Relaxed structures: Hf3Lu on amorphous SiO2

The learned potential PET-MAD made the oxide and the electrode by melting and quenching. DFT then relaxed the atoms toward forces of 0.1 eV/Å.

A periodic stack of oxide and electrode (Hf38Lu12O68Si34), relaxed in r2SCAN:
152
Lattice="10.5 0 0 0 10.5 0 0 0 26.2819" pbc="T T T"
Si 5.38 1.013 0.048
O 1.654 3.018 0.015
O 5.021 9.939 0.172
Si 2.122 7.139 0.427
O 1.768 5.549 0.525
O 3.686 7.594 0.515
O 8.345 3.083 0.589
O 8.751 8.876 0.551
O 6.303 7.759 0.709
Si 2.78 2.326 0.916
Si 4.906 8.552 0.998
O 6.344 1.443 1.288
Si 7.705 8.045 1.466
O 1.39 7.997 1.594
O 2.01 1.182 1.764
Si 7.694 2.19 1.808
O 8.414 6.602 1.825
O 3.507 3.333 1.962
O 8.667 1.033 2.454
O 4.811 8.894 2.592
O 7.33 8.667 2.935
O 7.229 3.231 2.991
Si 1.261 8.608 3.096
O 10.267 9.32 3.092
Si 1.842 0.942 3.358
Si 8.583 6.217 3.358
Si 9.553 0.226 3.576
Si 3.496 3.385 3.569
O 2.21 9.868 3.556
O 9.386 4.808 3.771
Si 5.919 8.993 3.803
O 0.336 1.189 3.911
O 2.874 4.839 3.917
O 2.714 2.072 4.124
O 1.8 7.378 4.054
O 4.951 3.257 4.239
O 7.215 6.198 4.252
O 9.623 7.087 4.317
Si 6.538 3.139 4.453
O 6.226 10.438 4.46
Si 2.304 6.039 4.835
O 8.842 0.015 5.031
Si 9.962 5.659 5.073
O 5.394 8.091 5.05
O 7.234 1.983 5.309
O 0.941 5.422 5.565
O 6.687 4.242 5.722
Si 7.261 0.263 5.77
Si 7.293 5.747 5.822
O 3.271 6.333 6.068
O 8.882 5.541 6.307
O 7.167 9.112 6.528
Si 5.709 8.212 6.744
O 6.435 6.573 6.899
Lu 10.221 0.483 7.076
Lu 4.202 4.636 7.315
Lu 7.333 2.595 7.537
Lu 2.337 7.671 7.596
Hf 4.28 0.809 8.153
Hf 7.107 10.215 8.435
Lu 10.366 5.09 8.695
Hf 2.154 2.603 9.08
Hf 4.566 8.664 9.367
Hf 6.258 6.065 9.46
Hf 9.567 8.854 9.469
Hf 1.773 10.168 9.612
Hf 9.649 1.428 9.907
Hf 3.06 5.442 9.902
Hf 5.14 3.211 9.961
Hf 8.095 3.766 10.633
Hf 1.109 7.36 10.733
Hf 8.812 6.484 11.163
Hf 6.79 8.481 11.235
Hf 4.114 0.546 11.297
Hf 7.013 1.001 11.37
Hf 0.562 4.502 11.634
Hf 1.467 1.777 11.986
Hf 3.89 7.329 12.069
Hf 3.571 4.162 12.645
Hf 6.329 5.408 12.563
Lu 9.575 9.383 12.677
Hf 2.247 9.576 13.116
Hf 9.054 2.359 13.281
Hf 6.144 2.64 13.812
Hf 1.451 6.843 13.915
Lu 5.408 9.771 13.883
Hf 9.286 5.339 14.055
Hf 7.391 7.589 14.326
Hf 3.341 1.485 14.392
Hf 1.164 3.653 14.517
Hf 4.405 6.707 15.032
Hf 8.055 0.073 15.307
Hf 0.402 0.517 15.316
Hf 4.024 3.917 15.733
Hf 6.844 4.996 15.75
Hf 9.846 8.12 15.871
Hf 9.3 2.884 16.247
Lu 2.51 8.925 16.448
Hf 1.526 5.666 16.576
Lu 6.004 1.889 16.843
Hf 1.833 2.458 17.099
Lu 6.234 8.452 17.13
Lu 9.455 0.156 18.09
Lu 4.549 5.473 18.358
O 3.299 9.956 19.615
Si 4.641 8.942 19.977
O 5.474 6.386 20.164
O 7.915 0.308 20.409
O 3.036 1.974 20.402
O 4.397 4.22 20.408
O 9.761 8.898 20.433
Si 2.788 0.417 20.802
O 5.582 10.116 20.772
O 5.704 2.161 20.977
O 1.223 0.083 21.057
Si 6.519 0.801 21.22
Si 4.208 2.799 21.166
Si 8.49 9.542 21.299
Si 5.075 5.442 21.362
O 4.006 8.355 21.518
Si 0.277 9.443 21.654
O 7.433 8.484 21.898
O 3.552 0.291 22.243
O 6.272 4.823 22.35
O 3.829 5.704 22.428
O 9.514 10.129 22.446
O 0.917 8.335 22.638
O 7.148 0.867 22.728
O 3.762 3.124 22.701
Si 4.009 9.322 22.827
Si 6.788 8.295 23.406
Si 3.606 4.525 23.544
O 5.485 9.271 23.547
O 6.226 6.858 23.803
Si 6.29 5.257 23.949
O 2.885 9.142 24.021
Si 7.544 1.339 24.227
O 8.441 2.685 24.22
Si 1.363 8.608 24.198
O 2.184 4.629 24.317
O 8.073 8.487 24.367
O 4.885 4.676 24.569
O 7.532 4.892 24.943
O 0.116 9.415 24.909
O 6.119 1.479 24.976
O 8.436 0.37 25.159
O 1.529 7.379 25.218
Si 9.029 9.389 25.302
Si 8.65 3.783 25.405
O 10.161 4.426 25.407
Si 1.284 4.456 25.676
O 3.953 1.755 26.276

A periodic stack of oxide and electrode (Hf38Lu12O68Si34), relaxed in r2SCAN:
152
Lattice="10.5 0 0 0 10.5 0 0 0 27.0035" pbc="T T T"
O 3.86 0.092 0.12
O 1.588 5.605 0.148
O 3.002 3.348 0.453
O 5.521 8.644 0.726
O 10.412 7.495 1.047
Si 6.862 7.804 0.965
O 8.134 8.802 0.997
Si 4.461 9.694 1.312
Si 0.799 6.202 1.447
O 10.28 10.064 1.712
O 1.902 1.213 1.815
Si 9.53 8.639 1.79
Si 2.748 2.623 1.913
O 3.237 8.796 1.864
O 10.301 5.041 2.003
O 10.103 2.313 2.192
O 6.758 6.965 2.343
O 5.252 0.11 2.372
Si 0.397 0.895 2.374
O 1.821 6.702 2.607
O 4.101 2.364 2.724
O 1.818 3.632 2.764
Si 0.197 3.699 2.831
Si 3.051 7.666 3.012
O 4.36 6.739 3.202
O 9.134 8.188 3.293
Si 4.951 1.221 3.53
Si 5.857 7.123 3.705
O 0.379 0.572 3.972
O 6.231 1.915 4.192
O 10.283 3.803 4.364
O 2.814 8.51 4.358
O 5.881 8.582 4.492
O 4.081 0.427 4.646
O 7.736 4.017 4.832
Si 9.351 7.766 4.837
O 9.486 6.172 4.992
O 6.421 6.371 5.037
Si 9.179 4.582 5.258
O 0.121 8.672 5.273
Si 3.375 9.664 5.348
Si 0.435 10.272 5.353
Si 6.678 2.898 5.461
O 8.169 8.241 5.875
O 1.972 10.332 5.925
Si 6.491 7.832 5.95
O 5.362 3.593 6.068
O 10.18 0.375 6.633
O 7.509 2.074 6.562
O 3.99 9.047 6.678
O 9.547 4.213 6.801
Lu 9.258 2.08 7.626
Lu 4.431 4.257 7.746
Lu 1.362 10.029 8.095
Hf 4.92 8.406 8.339
Lu 8.349 8.516 8.272
Hf 9.879 5.347 8.501
Hf 1.852 6.904 9.092
Si 6.407 10.439 9.192
Hf 3.844 1.149 9.521
Hf 7.004 5.737 9.478
Hf 6.656 2.622 9.731
Hf 1.872 4.098 9.942
Hf 4.252 6.02 10.426
Hf 1.082 1.277 10.525
Hf 8.587 0.533 10.641
Hf 9.535 3.357 10.738
Hf 0.018 8.777 10.708
Hf 3.025 8.932 10.826
Hf 6.972 8.23 11.213
Hf 9.193 6.156 11.341
Hf 4.411 3.216 11.664
Hf 5.59 0.547 11.788
Hf 1.504 6.322 12.078
Hf 6.416 5.422 12.456
Hf 7.55 2.641 12.818
Hf 1.425 3.312 12.97
Hf 2.877 0.498 13.075
Lu 10.307 0.67 13.192
Hf 4.713 8.349 13.335
Hf 9.814 7.905 13.592
Hf 3.748 5.217 13.856
Hf 9.341 4.924 14.056
Lu 7.383 10.31 14.282
Hf 7.224 7.195 14.447
Lu 4.911 2.244 14.533
Hf 2.118 8.164 14.587
Hf 9.17 2.212 15.357
Hf 1.372 5.293 15.553
Hf 1.816 2.019 15.727
Hf 7.006 4.387 15.825
Hf 4.12 10.068 15.872
Hf 4.592 7.03 16.143
Lu 10.237 9.887 16.394
Hf 9.234 6.62 16.499
Hf 3.941 4.182 16.854
Hf 6.897 8.877 16.903
Lu 6.553 1.597 17.317
Hf 9.96 3.857 17.381
Lu 1.826 7.157 17.838
Lu 6.421 6.032 18.456
Lu 4.689 9.199 18.802
O 0.242 2.833 19.591
O 2.611 1.739 20.325
O 5.006 0.418 20.584
Si 1.016 1.7 20.605
O 6.31 5.245 20.662
O 0.489 0.173 20.77
Si 10.369 3.765 20.948
O 0.285 7.896 20.906
Si 4.028 1.732 21.057
O 4.785 3.152 21.083
O 8.753 3.785 21.069
O 0.452 5.247 21.288
Si 7.738 4.951 21.531
O 8.587 6.316 21.605
Si 10.202 6.616 21.748
Si 0.373 9.342 21.708
O 0.642 2.665 21.889
Si 5.407 4.424 21.863
Si 5.02 10.397 22.19
O 4.298 8.961 22.34
O 3.979 1.124 22.585
O 9.493 9.321 22.599
O 6.811 4.291 22.728
O 1.692 9.257 22.668
O 4.276 5.093 22.773
O 6.42 0.001 22.969
O 10.368 7.026 23.337
Si 3.036 8.704 23.378
O 2.976 7.129 23.724
Si 9.39 8.245 23.857
O 0.07 1.23 24.105
Si 4.008 5.948 24.154
O 7.984 7.494 24.152
Si 6.539 0.058 24.615
O 5.437 6.612 24.553
O 3.384 9.506 24.729
O 8.008 0.63 25.018
O 5.243 0.907 25.108
Si 6.675 7.492 25.127
O 9.813 9.219 25.1
Si 9.618 0.355 25.158
O 6.3 9.067 25.174
O 2.532 1.367 25.29
O 3.347 4.997 25.296
Si 0.993 1.852 25.354
Si 3.756 0.357 25.555
O 1.137 3.456 25.604
O 10.453 1.062 26.41
Si 2.284 4.355 26.384
O 7.019 6.921 26.601

A periodic stack of oxide and electrode (Hf38Lu12O68Si34), relaxed in r2SCAN:
152
Lattice="10.5 0 0 0 10.5 0 0 0 26.9973" pbc="T T T"
O 1.611 5.352 0.186
Si 1.812 9.343 0.317
Si 0.586 6.6 0.406
O 4.057 4.351 0.682
Si 4.119 2.712 0.799
O 1.464 7.876 0.846
O 6.376 8.206 1.124
O 5.439 2.039 1.449
Si 1.479 1.474 1.491
O 1.874 10.394 1.539
O 9.98 6.436 1.564
O 2.84 2.31 1.726
O 7.151 10.496 2.206
O 0.257 1.762 2.515
Si 6.931 8.887 2.488
Si 6.255 1.304 2.651
O 8.353 8.149 2.898
Si 9.474 6.958 3.009
O 7.158 2.478 3.326
O 5.738 8.702 3.583
O 8.823 5.631 3.68
O 5.27 0.701 3.771
O 0.272 7.3 3.958
Si 0.005 1.98 4.114
O 0.074 3.607 4.311
Si 4.926 9.792 4.52
O 3.271 9.86 4.592
O 1.195 1.142 4.79
O 9.041 1.569 4.763
Si 9.489 4.695 4.808
Si 7.657 2.495 4.881
O 2.308 5.901 5.196
Si 2.564 0.57 5.448
Si 0.916 6.767 5.379
O 8.23 3.926 5.482
O 3.625 1.778 5.559
O 6.364 2.185 5.783
O 4.481 4.137 5.757
O 10.204 5.69 5.915
O 5.392 9.518 6.036
Si 3.511 5.386 6.192
Si 4.833 2.59 6.332
O 1.109 7.945 6.42
O 4.517 6.578 6.676
O 2.15 0.126 6.959
O 2.857 4.882 7.601
Hf 5.129 8.293 7.608
Lu 8.752 5.473 8.038
Hf 1.749 8.894 8.09
Hf 2.018 1.623 8.591
Si 4.848 1.895 8.599
Lu 8.883 9.138 8.56
Hf 4.758 5.269 8.816
Hf 1.536 4.623 9.147
Hf 9.653 2.401 9.195
Hf 6.781 3.26 9.794
Hf 6.598 0.055 10.011
Hf 6.806 7.293 9.982
Hf 0.151 7.121 10.328
Hf 3.72 7.422 10.27
Hf 3.573 10.371 10.271
Hf 0.491 10.324 10.519
Hf 3.8 3.031 10.908
Hf 8.938 4.675 11.11
Hf 0.883 2.776 11.473
Hf 8.725 1.49 11.84
Hf 5.594 5.244 11.912
Hf 8.589 8.874 11.859
Hf 2.375 5.368 12.078
Hf 5.909 1.918 12.521
Lu 1.978 8.382 12.543
Lu 5.29 9.034 12.521
Lu 3.017 0.801 13.596
Lu 10.29 6.202 13.56
Hf 0.001 10.441 13.595
Hf 3.99 3.758 14.018
Lu 7.116 7.022 14.254
Lu 8.043 3.402 14.381
Hf 7.558 10.412 14.408
Hf 3.957 6.735 14.5
Lu 0.789 3.097 14.678
Hf 9.611 8.46 15.503
Hf 5.587 1.869 15.614
Hf 2.022 8.614 15.664
Hf 4.816 9.479 15.729
Hf 5.855 4.803 16.123
Hf 1.608 5.711 16.183
Hf 9.453 0.754 16.531
Hf 8.914 5.682 16.538
Hf 2.094 0.838 16.734
Hf 3.342 3.428 17.027
Hf 7.403 8.726 17.088
Hf 7.586 2.958 17.646
Lu 4.042 7.218 17.646
Hf 0.168 3.261 17.78
Lu 0.315 7.853 18.308
Lu 5.223 0.689 18.464
Si 9.504 0.249 19.032
O 6.739 2.186 19.46
O 10.222 3.145 19.723
O 0.209 9.646 19.823
O 8.717 0.706 20.489
O 6.07 0.105 20.683
Si 7.249 1.336 20.726
O 0.645 7.286 20.689
O 1.389 4.692 21.065
Si 0.234 3.509 21.157
Si 0.463 8.867 21.218
Si 1.336 6.155 21.707
O 4.417 8.812 21.792
O 0.871 2.258 22.001
O 2.805 6.753 22.025
Si 5.697 9.747 22.042
O 9.548 4.131 22.124
O 9.641 8.951 22.071
O 1.805 9.174 22.08
O 7.069 1.994 22.22
O 6.995 8.861 22.409
Si 3.091 8.267 22.544
O 0.461 6.085 23.082
Si 8.449 8.949 23.118
O 5.342 0.335 23.192
Si 6.141 1.722 23.545
Si 10.069 4.773 23.525
Si 1.179 2.307 23.589
O 2.757 2.268 23.857
O 5.168 2.957 23.91
O 8.549 10.31 23.953
O 8.653 7.692 24.063
O 3.293 8.248 24.137
O 0.525 3.663 24.215
O 0.582 1.05 24.389
O 8.915 5.201 24.567
Si 3.824 2.967 24.828
O 6.901 1.464 24.953
O 3.282 4.448 25.199
Si 8.876 6.667 25.267
Si 7.999 0.368 25.367
Si 3.906 8.123 25.63
O 5.499 8.314 25.563
Si 0.229 0.846 25.944
O 10.288 6.875 26.023
O 9.163 1.123 26.167
O 4.028 2.182 26.247
O 3.672 6.702 26.346
O 7.64 6.909 26.274
O 7.56 9.62 26.277
O 0.626 9.818 26.309
O 3.23 9.281 26.535
Si 3.144 5.213 26.629
Si 6.764 8.248 26.563
O 1.011 1.826 26.966

A periodic stack of oxide and electrode (Hf38Lu12O68Si34), relaxed in r2SCAN:
152
Lattice="10.5 0 0 0 10.5 0 0 0 25.8753" pbc="T T T"
Si 2.193 2.368 0.009
Si 8.091 4.034 0.424
O 6.809 5.012 0.503
O 4.235 8.852 0.53
O 0.78 2.759 0.728
Si 5.334 5.468 0.985
O 3.337 2.346 1.128
O 9.416 4.678 1.087
O 9.352 9.256 1.136
O 7.793 2.655 1.247
O 1.477 5.173 1.471
Si 0.312 4.051 1.588
O 5.36 6.865 1.818
O 4.78 4.353 2.01
Si 4.249 8.045 1.96
O 2.809 7.356 2.174
Si 4.296 2.853 2.304
O 5.57 1.857 2.387
O 0.192 7.266 2.369
Si 1.568 6.42 2.507
Si 10.082 8.751 2.472
Si 7.112 2.243 2.65
O 0.766 9.745 2.943
O 0.152 3.707 3.177
O 4.521 9.018 3.212
O 7.841 0.988 3.395
O 8.91 8.816 3.605
O 3.564 2.878 3.739
O 7.186 3.49 3.711
O 8.11 6.29 3.925
O 1.664 5.721 3.982
Si 7.966 7.841 4.443
O 2.236 0.779 4.484
Si 0.764 4.463 4.488
Si 0.931 10.327 4.455
O 10.222 0.892 4.678
O 6.521 8.417 4.696
Si 8.619 0.859 4.809
Si 5.006 9.023 4.774
Si 2.707 2.244 4.939
O 5.216 0.089 5.245
O 1.575 3.337 5.331
Si 7.268 3.323 5.324
O 10.074 5.08 5.409
Si 8.636 5.786 5.409
O 8.522 2.33 5.609
O 0.826 9.189 5.555
O 5.955 2.591 5.844
O 4.148 8.219 5.825
O 7.561 4.745 6.042
O 8.542 7.361 5.973
O 8.207 10.341 5.967
Si 5.135 1.272 6.313
O 3.62 1.982 6.287
Si 0.892 9.1 7.33
Lu 9.735 1.272 7.448
Lu 7.755 8.975 7.634
Lu 3.368 7.786 7.74
O 5.459 1.031 7.879
Lu 3.962 2.916 8.44
Hf 0.15 6.817 8.621
Hf 8.468 4.298 9.058
Hf 1.932 0.27 9.255
Hf 7.185 1.651 9.5
Hf 9.784 9.593 9.75
Hf 4.693 10.419 9.805
Hf 0.417 2.805 9.98
Hf 2.441 5.232 9.98
Hf 8.033 7.063 10.133
Hf 5.999 4.189 10.715
Hf 1.746 8.028 10.84
Lu 4.857 7.207 10.985
Hf 3.196 2.381 11.282
Hf 10.239 5.496 11.32
Hf 7.234 9.678 11.336
Hf 8.585 3.015 11.836
Hf 0.762 0.53 12.062
Lu 5.872 1.467 12.568
Hf 2.309 5.816 12.84
Lu 9.649 8.318 12.786
Lu 3.64 9.712 12.848
Hf 7.255 6.227 12.89
Hf 0.846 3.253 13.09
Lu 4.653 4.197 13.415
Hf 8.756 0.661 13.966
Hf 4.694 6.909 14.409
Hf 9.907 5.61 14.487
Hf 7.46 3.721 14.634
Hf 6.672 9.03 14.586
Hf 3.24 2.061 14.669
Hf 1.744 7.877 14.735
Hf 1.018 0.128 15.311
Hf 6.266 1.28 15.717
Hf 10.341 2.895 15.809
Hf 2.12 4.911 15.762
Hf 9.391 8.444 15.93
Hf 7.239 6.328 16.038
Hf 3.826 9.961 16.013
Lu 4.907 4.036 16.933
Hf 9.299 0.573 17.104
Hf 4 7.283 17.082
Hf 2.165 1.819 17.513
Hf 7.858 3.193 17.505
Lu 10.149 5.74 17.644
Hf 1.466 8.709 17.576
Lu 6.67 9.371 17.704
O 8.195 5.297 18.44
Si 2.479 5.746 18.421
O 6.004 4.123 18.805
O 2.17 2.304 19.459
Si 7.23 4.734 19.625
O 2.419 4.959 19.93
O 8.06 3.296 19.981
O 0.107 3.784 20.305
Si 1.756 3.561 20.358
O 0.665 9.347 20.608
O 9.801 1.255 20.653
Si 9.398 2.839 20.797
O 7.056 5.731 20.889
O 9.198 7.257 20.927
Si 0.037 0.118 21.529
Si 10.313 8.255 21.542
O 2.062 3.249 21.938
Si 8.017 6.603 21.867
O 9.56 9.529 22.304
O 9.059 3.058 22.36
O 0.703 7.37 22.572
O 7.277 7.831 22.627
O 1.008 0.732 22.685
O 8.656 5.625 22.97
O 2.996 5.288 23.202
Si 1.943 4.056 23.313
Si 9.292 4.218 23.456
O 0.386 4.432 23.645
O 5.548 9.576 23.949
O 3.941 7.57 24.008
Si 6.923 8.644 23.982
Si 0.98 7.729 24.14
O 1.775 9.14 24.125
Si 1.21 0.142 24.201
Si 3.295 6.187 24.499
O 2.494 3.361 24.664
O 8.028 9.55 24.682
O 8.489 3.728 24.767
O 10.07 7.952 24.893
O 10.3 0.137 24.985
O 1.803 6.638 24.994
Si 4.862 8.477 24.96
O 6.287 7.634 25.12
O 2.209 0.934 25.16
Si 9.431 9.353 25.409
O 4.25 5.559 25.643

A periodic stack of oxide and electrode (Hf38Lu12O68Si34), relaxed in r2SCAN:
152
Lattice="10.5 0 0 0 10.5 0 0 0 26.198" pbc="T T T"
Si 0.691 0.768 0.069
Si 0.804 6.265 0.357
O 1.452 2.183 0.455
O 7.403 10.233 0.758
Si 0.45 3.421 0.864
O 5.096 8.25 0.984
O 0.815 4.928 1.319
O 0.992 10.201 1.262
Si 5.38 5.273 1.42
O 0.844 7.547 1.35
O 6.813 6.104 1.62
O 4.077 6.133 1.881
O 10.082 2.736 2.067
Si 1.359 8.862 2.13
Si 4.296 7.717 2.291
Si 7.622 10.032 2.365
O 2.922 8.562 2.474
O 5.796 4.236 2.653
O 9.057 0.18 2.827
Si 7.114 5.185 2.948
O 7.679 8.486 2.877
O 8.518 4.463 2.969
O 6.393 0.219 3.212
Si 9.464 3.286 3.443
O 0.573 9.171 3.541
O 5.245 7.835 3.596
Si 10.248 0.011 3.934
O 0.729 1.307 4.129
Si 6.826 7.746 4.061
O 7.127 6.153 4.222
O 0.177 3.856 4.386
O 8.653 2.317 4.468
Si 5.836 0.493 4.724
O 2.718 2.966 4.654
O 5.033 1.888 4.793
Si 1.18 2.656 4.951
O 4.926 9.807 5.378
O 9.531 10.472 5.441
O 7.285 8.306 5.506
O 7.088 0.668 5.722
Si 3.738 2.211 5.704
Si 8.537 1.299 5.768
Si 3.268 9.669 5.987
O 3.021 0.82 6.166
O 0.934 2.817 6.55
Lu 9.671 4.365 6.795
Lu 9.227 8.295 6.918
O 3.891 3.136 7.015
O 8.879 2.155 7.099
Lu 5.921 8.401 7.195
O 3.845 9.023 7.501
Hf 2.373 4.445 7.802
Hf 2.332 7.578 7.805
Lu 0.46 1.826 8.569
Si 6.186 0.324 8.75
Hf 0.099 6.13 9.006
Lu 4.43 2.386 9.116
Hf 7.732 2.419 9.128
Hf 7.617 5.929 9.245
Hf 4.443 5.82 9.635
Hf 0.492 9.136 9.657
Hf 4.165 9.272 9.728
Hf 7.856 9.071 9.772
Hf 2.243 3.913 10.786
Hf 2.215 7.198 10.892
Hf 9.52 3.969 10.952
Hf 2.217 0.725 11.059
Hf 9.54 0.771 11.17
Hf 6.319 4.079 11.414
Hf 6.141 0.77 11.49
Hf 9.329 7.18 11.485
Hf 6.189 7.301 11.617
Hf 3.963 2.477 12.902
Hf 3.949 5.542 12.861
Hf 0.711 9.255 12.924
Lu 4.063 9.23 13.017
Hf 0.819 5.575 13.194
Lu 0.811 2.347 13.257
Hf 7.941 9.338 13.301
Lu 8.11 2.291 13.494
Hf 8.2 5.473 13.524
Hf 5.751 0.72 14.848
Hf 5.917 7.292 14.814
Lu 5.798 4.017 15.049
Hf 2.658 7.253 15.15
Hf 9.88 7.584 15.133
Hf 9.931 0.137 15.248
Hf 2.551 0.57 15.189
Hf 2.676 3.999 15.348
Hf 10.032 4.15 15.565
Hf 7.67 9.279 16.479
Hf 4.439 9.23 16.603
Lu 7.802 2.129 16.888
Lu 7.83 5.933 17.036
Hf 1.209 8.974 17.242
Hf 4.095 2.033 17.328
Hf 4.671 5.989 17.33
Hf 1.227 5.902 17.376
Lu 0.837 1.943 17.527
Si 9.858 4.163 18.212
O 2.552 2.217 18.926
O 6.179 6.049 18.899
O 1.368 7.442 18.877
O 8.419 4.9 18.979
Si 7.342 5.615 19.966
O 0.436 1.177 20.269
Si 1.97 1.938 20.414
Si 1.704 7.151 20.441
O 2.664 5.819 20.64
O 8.124 6.858 20.694
O 9.516 9.079 20.863
O 2.886 0.715 20.991
O 2.458 8.498 21.014
O 6.881 4.575 21.119
Si 10.102 0.069 21.248
O 0.318 6.854 21.235
O 2.019 3.295 21.367
Si 9.366 7.547 21.482
O 4.454 3.958 21.727
Si 2.958 4.617 21.731
O 8.781 0.778 21.836
Si 2.368 9.918 21.796
Si 6.006 3.751 22.19
O 6.597 2.211 22.325
O 0.816 10.179 22.257
Si 7.891 1.459 22.992
O 9.083 7.342 23.085
O 2.761 5.426 23.169
O 3.181 9.931 23.189
O 8.901 2.545 23.666
O 6.133 4.343 23.675
O 1.86 7.925 24.055
O 7.554 0.441 24.238
Si 2.771 6.572 24.332
Si 2.326 9.448 24.475
O 4.27 7.126 24.735
Si 8.814 7.084 24.676
O 1.2 0.015 24.924
O 7.644 5.974 24.949
O 5.923 9.175 24.953
Si 6.754 4.621 25.124
O 8.437 8.559 25.25
Si 9.015 2.646 25.27
Si 7.369 9.765 25.375
O 10.088 6.545 25.525
Si 4.685 8.436 25.635
O 7.588 3.326 25.722
O 10.125 3.726 25.697
O 2.134 5.97 25.682
O 3.352 9.358 25.716
O 9.629 1.243 25.935
O 5.438 4.754 26.101

A periodic stack of oxide and electrode (Hf38Lu12O68Si34), relaxed in r2SCAN:
152
Lattice="10.5 0 0 0 10.5 0 0 0 24.998" pbc="T T T"
O 6.179 3.672 0.019
Si 3.819 6.163 0.548
O 5.387 9.635 0.517
Si 6.659 5.104 0.623
O 9.29 3.089 0.666
O 7.976 10.136 0.687
Si 4.1 0.124 0.784
O 3.083 4.758 0.912
O 5.38 6.026 0.868
O 2.751 9.816 1.141
Si 0.204 7.138 1.201
O 1.205 2.926 1.401
O 9.101 7.223 1.409
O 0.729 5.618 1.452
O 3.228 7.306 1.486
Si 1.767 4.409 1.801
Si 10.206 2.453 1.87
O 9.909 0.838 1.985
O 4.379 1.079 2.049
O 7.543 5.179 1.997
Si 8.347 0.333 2.11
Si 2.488 8.571 2.116
O 0.927 8.184 2.231
O 7.581 1.78 2.267
Si 8.32 6.476 2.635
O 5.484 3.324 2.855
Si 4.646 1.981 3.335
O 9.954 3.127 3.302
O 7.854 9.899 3.321
Si 6.863 2.648 3.412
O 2.04 4.271 3.407
O 7.299 7.41 3.445
O 9.547 6.117 3.616
O 3.179 8.932 3.553
O 3.892 6.44 3.895
O 5.953 1.473 4.269
O 3.408 2.238 4.271
Si 4.162 7.979 4.41
O 7.73 3.454 4.465
Si 7.328 8.754 4.455
O 5.566 8.698 4.723
Si 2.379 3.391 4.766
Si 9.344 3.017 4.86
O 1.3 6.401 4.973
Si 10.216 6.042 5.068
Si 2.876 6.108 5.163
O 9.866 4.509 5.547
O 1.317 2.59 5.627
O 3.093 4.593 5.675
O 3.525 7.508 5.933
O 9.511 6.907 6.215
Lu 7.112 1.169 6.352
Hf 10.463 1.571 6.882
Lu 8.974 8.812 7.08
Lu 5.19 8.564 7.354
Lu 8.784 5.05 7.534
Hf 2.837 1.179 8.297
Hf 5.821 3.546 8.42
Hf 8.396 2.236 8.967
Hf 3.979 5.858 8.952
Hf 0.789 3.682 9.098
Lu 1.96 8.666 9.178
Hf 5.537 0.707 9.283
Hf 6.919 6.59 9.533
Hf 0.319 0.693 9.843
Hf 8.062 9.622 10.049
Hf 9.792 7.096 10.129
Hf 3.554 3.186 10.418
Hf 4.748 8.323 10.462
Hf 8.8 4.456 10.883
Hf 2.037 5.787 11.03
Hf 3.063 0.371 11.209
Hf 6.33 2.834 11.262
Hf 5.016 5.576 11.794
Hf 8.748 1.377 12.184
Lu 1.023 3.007 12.18
Hf 10.437 9.178 12.155
Hf 7.751 7.573 12.282
Hf 5.905 10.465 12.492
Lu 2.789 8.255 12.989
Hf 10.376 6.194 13.193
Hf 4.06 2.488 13.307
Hf 7.357 4.763 13.582
Hf 2.659 5.222 13.821
Hf 0.775 0.675 14.227
Hf 8.491 9.864 14.412
Lu 5.601 7.451 14.555
Hf 9.784 3.173 14.662
Hf 6.884 1.843 14.82
Hf 0.484 8.425 15.283
Lu 3.993 10.495 15.333
Hf 8.419 7.005 15.422
Hf 2.117 2.889 15.611
Hf 4.899 4.468 15.567
Hf 3.139 7.135 16.113
Hf 0.468 5.51 16.18
Hf 7.766 4.146 16.455
Lu 9.315 1.116 16.948
Hf 6.798 9.504 16.86
Lu 5.638 2.044 17.7
Lu 6.025 6.489 17.69
O 7.339 0.718 18.555
O 9.528 1.684 19.38
Si 6.869 8.551 19.579
O 1.856 1.709 19.684
Si 7.94 1.422 19.872
O 6.449 6.897 19.876
O 4.621 2.348 19.978
O 7.117 2.828 20.091
Si 0.353 1.874 20.332
O 1.417 5.708 20.261
Si 3.144 2.038 20.648
O 8.145 8.671 20.75
O 5.917 9.454 20.709
O 5.423 4.777 20.771
Si 5.741 3.207 20.882
O 0.231 3.365 20.976
O 7.831 0.7 21.318
O 2.774 3.454 21.343
Si 1.452 4.39 21.277
Si 6.317 6.045 21.253
O 0.217 0.706 21.412
O 3.254 7.187 21.475
Si 1.734 6.676 21.572
O 3.419 0.884 21.726
Si 7.241 9.698 21.653
O 7.683 5.405 21.846
O 0.842 7.925 22.043
O 5.651 2.812 22.444
O 5.655 6.99 22.387
O 1.532 5.372 22.585
Si 4.174 7.539 22.758
Si 0.262 0.437 22.996
O 9.103 7.165 23.045
O 4.038 9.132 23.028
Si 3.259 0.05 23.096
Si 8.534 5.69 23.205
O 8.039 2.722 23.345
Si 10.342 8.125 23.315
O 7.013 9.493 23.251
O 9.813 9.67 23.343
O 1.698 10.348 23.381
O 9.691 4.572 23.493
O 10.473 1.868 23.698
Si 6.509 2.639 23.818
O 3.649 6.681 24.022
Si 9.436 3.066 24.061
O 3.773 0.887 24.387
O 6.303 1.189 24.41
O 7.545 5.745 24.454
O 0.55 7.664 24.698
Si 6.705 10.169 24.696
